Relaxed surfaces of WN (P-6m2)

Miller indices refer to the conventional cell with roughly a = 2.9 Å, c = 2.9 Å. A slab's termination, or an adsorbate's site, needn't be the most stable one. Unless it was free, the lattice is the bulk crystal's, which may come from another functional.

A (0001) slab (5 N and 5 W atoms), relaxed in r2SCAN with the first 4 atoms held:
10
Lattice="2.852 0 0 -1.426 2.4699 0 0 0 27.7498" pbc="T T F"
N 0 1.647 11.707
W 0 0 13.152
N 0 1.647 14.598
W 0 0 16.043
W 0 0 7.437
N 0 1.647 8.844
W 0 0 10.268
N 0 1.647 17.431
W 0 0 18.956
N 0 1.647 20.076

A (10-12) slab (13 N and 13 W atoms), relaxed in r2SCAN with the first 12 atoms held:
26
Lattice="2.852 0 0 0 5.7236 0 0 0 30.5426" pbc="T T F"
W 1.426 0.789 11.944
N 1.426 2.94 12.36
W 0 4.381 13.192
N 0 0.809 13.608
W 1.426 2.249 14.44
N 1.426 4.401 14.855
W 0 0.118 15.687
N 0 2.269 16.103
W 1.426 3.71 16.935
N 1.426 0.137 17.351
W 0 1.578 18.182
N 0 3.729 18.598
N 1.426 0.376 7.642
W 0 1.56 8.327
N 0 3.672 8.787
W 1.426 5.074 9.383
N 1.426 1.561 9.936
W 0 2.983 10.735
N 0 5.089 11.082
W 1.426 5.176 19.413
N 1.426 1.598 19.83
W 0 3.001 20.695
N 0 5.232 21.085
W 1.426 0.879 21.919
N 1.426 2.918 22.308
W 0 4.488 22.965

A (10-10) slab (6 N and 6 W atoms), relaxed in r2SCAN with the first 4 atoms held:
12
Lattice="2.852 0 0 0 2.8911 0 0 0 27.9128" pbc="T T F"
W 0 0 12.31
N 1.426 1.446 13.133
W 1.426 0 14.78
N 0 1.446 15.603
W 0 0 7.454
N 1.426 1.446 8.089
W 1.426 0 9.779
N 0 1.446 10.645
W 0 0 17.28
N 1.426 1.446 18.048
W 1.426 0 19.707
N 0 1.446 20.415

A (10-11) slab (8 N and 8 W atoms), relaxed in r2SCAN with the first 6 atoms held:
16
Lattice="2.852 0 0 1.426 3.8025 0 0 0 28.1983" pbc="T T F"
W 1.426 2.792 11.439
N 2.852 3.356 13.004
W 2.852 1.188 13.317
N 1.426 1.752 14.882
W 2.852 3.386 15.195
N 2.852 0.147 16.76
N 1.426 0.717 7.494
W 2.852 2.222 7.752
N 1.426 2.823 9.263
W 1.426 0.649 9.541
N 2.852 1.153 11.114
W 1.426 1.768 17.046
N 2.852 2.33 18.61
W 2.852 0.132 18.952
N 1.426 0.599 20.545
W 2.852 2.287 20.683
